Relaxed structures: Cu4ZrS4

In Cu4ZrS4, every Cu atom was replaced by Li or Au. Each began in the structure of Cu4ZrS4, and the atoms and the lattice relaxed within its symmetry.

Cu4ZrS4 (I-42m), relaxed in WC (Quantum ESPRESSO):
{"group": "I-42m", "cell": {"a": 5.48, "c": 10.664}, "sites": [["Cu", "4c", 0, 0.5, 0], ["Cu", "4e", 0, 0, 0.259], ["S", "8i", 0.2467, 0.2467, 0.3712], ["Zr", "2a", 0, 0, 0]]}

Cu4ZrS4 (I-42m), relaxed in r2SCAN+SOC (our DFT code):
{"group": "I-42m", "cell": {"a": 5.545, "c": 10.743}, "sites": [["Cu", "4c", 0, 0.5, 0], ["Cu", "4e", 0, 0, 0.2608], ["S", "8i", 0.2486, 0.2486, 0.3719], ["Zr", "2a", 0, 0, 0]]}

Cu4ZrS4 (I-42m), relaxed in SCAN+rVV10 (VASP):
{"group": "I-42m", "cell": {"a": 5.501, "c": 10.722}, "sites": [["Cu", "4c", 0, 0.5, 0], ["Cu", "4e", 0, 0, 0.2583], ["S", "8i", 0.2472, 0.2472, 0.6284], ["Zr", "2a", 0, 0, 0]]}

Cu4ZrS4 (I-42m), relaxed in HSE06 (our DFT code):
{"group": "I-42m", "cell": {"a": 5.604, "c": 10.838}, "sites": [["Cu", "4c", 0, 0.5, 0], ["Cu", "4e", 0, 0, 0.2615], ["S", "8i", 0.2475, 0.2475, 0.8733], ["Zr", "2a", 0, 0, 0]]}

Cu4ZrS4 (I-42m), relaxed in HSE12s (VASP):
{"group": "I-42m", "cell": {"a": 5.627, "c": 10.842}, "sites": [["Cu", "4c", 0, 0.5, 0], ["Cu", "4e", 0, 0, 0.2634], ["S", "8i", 0.2455, 0.2455, 0.1262], ["Zr", "2a", 0, 0, 0]]}

Cu4ZrS4 (I-42m), relaxed in LDA (SIESTA):
{"group": "I-42m", "cell": {"a": 5.43, "c": 10.616}, "sites": [["Cu", "4c", 0, 0.5, 0], ["Cu", "4e", 0, 0, 0.258], ["S", "8i", 0.2464, 0.2464, 0.6289], ["Zr", "2a", 0, 0, 0]]}

Li4ZrS4 (I-42m), relaxed in WC (Quantum ESPRESSO):
{"group": "I-42m", "cell": {"a": 5.999, "c": 10.788}, "sites": [["Li", "4c", 0, 0.5, 0], ["Li", "4e", 0, 0, 0.2875], ["S", "8i", 0.2301, 0.2301, 0.1251], ["Zr", "2a", 0, 0, 0]]}

Li4ZrS4 (I-42m), relaxed in SCAN+rVV10 (VASP):
{"group": "I-42m", "cell": {"a": 5.986, "c": 10.793}, "sites": [["Li", "4c", 0, 0.5, 0], ["Li", "4e", 0, 0, 0.2866], ["S", "8i", 0.2312, 0.2312, 0.1249], ["Zr", "2a", 0, 0, 0]]}

Li4ZrS4 (I-42m), relaxed in HSE12s (VASP):
{"group": "I-42m", "cell": {"a": 5.998, "c": 10.954}, "sites": [["Li", "4c", 0, 0.5, 0], ["Li", "4e", 0, 0, 0.285], ["S", "8i", 0.2298, 0.2298, 0.1229], ["Zr", "2a", 0, 0, 0]]}

Au4ZrS4 (I-42m), unstable to distortion according to a learned potential, relaxed in WC (Quantum ESPRESSO):
{"group": "I-42m", "cell": {"a": 5.893, "c": 11.364}, "sites": [["Au", "4c", 0, 0.5, 0], ["Au", "4e", 0, 0, 0.2559], ["S", "8i", 0.2442, 0.2442, 0.1252], ["Zr", "2a", 0, 0, 0]]}

Au4ZrS4 (I-42m), unstable to distortion according to a learned potential, relaxed in r2SCAN+SOC (our DFT code):
{"group": "I-42m", "cell": {"a": 5.93, "c": 11.5}, "sites": [["Au", "4c", 0, 0.5, 0], ["Au", "4e", 0, 0, 0.2523], ["S", "8i", 0.2436, 0.2436, 0.1242], ["Zr", "2a", 0, 0, 0]]}

Au4ZrS4 (I-42m), unstable to distortion according to a learned potential, relaxed in SCAN+rVV10 (VASP):
{"group": "I-42m", "cell": {"a": 5.854, "c": 11.495}, "sites": [["Au", "4c", 0, 0.5, 0], ["Au", "4e", 0, 0, 0.2483], ["S", "8i", 0.2469, 0.2469, 0.8754], ["Zr", "2a", 0, 0, 0]]}

Au4ZrS4 (I-42m), unstable to distortion according to a learned potential, relaxed in HSE06 (our DFT code):
{"group": "I-42m", "cell": {"a": 5.97, "c": 11.575}, "sites": [["Au", "4c", 0, 0.5, 0], ["Au", "4e", 0, 0, 0.2526], ["S", "8i", 0.2396, 0.2396, 0.8775], ["Zr", "2a", 0, 0, 0]]}

Au4ZrS4 (I-42m), unstable to distortion according to a learned potential, relaxed in HSE12s (VASP):
{"group": "I-42m", "cell": {"a": 5.969, "c": 11.543}, "sites": [["Au", "4c", 0, 0.5, 0], ["Au", "4e", 0, 0, 0.2542], ["S", "8i", 0.2384, 0.2384, 0.8777], ["Zr", "2a", 0, 0, 0]]}

Au4ZrS4 (I-42m), unstable to distortion according to a learned potential, relaxed in LDA (SIESTA):
{"group": "I-42m", "cell": {"a": 5.904, "c": 10.937}, "sites": [["Au", "4c", 0, 0.5, 0], ["Au", "4e", 0, 0, 0.2692], ["S", "8i", 0.2407, 0.2407, 0.1277], ["Zr", "2a", 0, 0, 0]]}
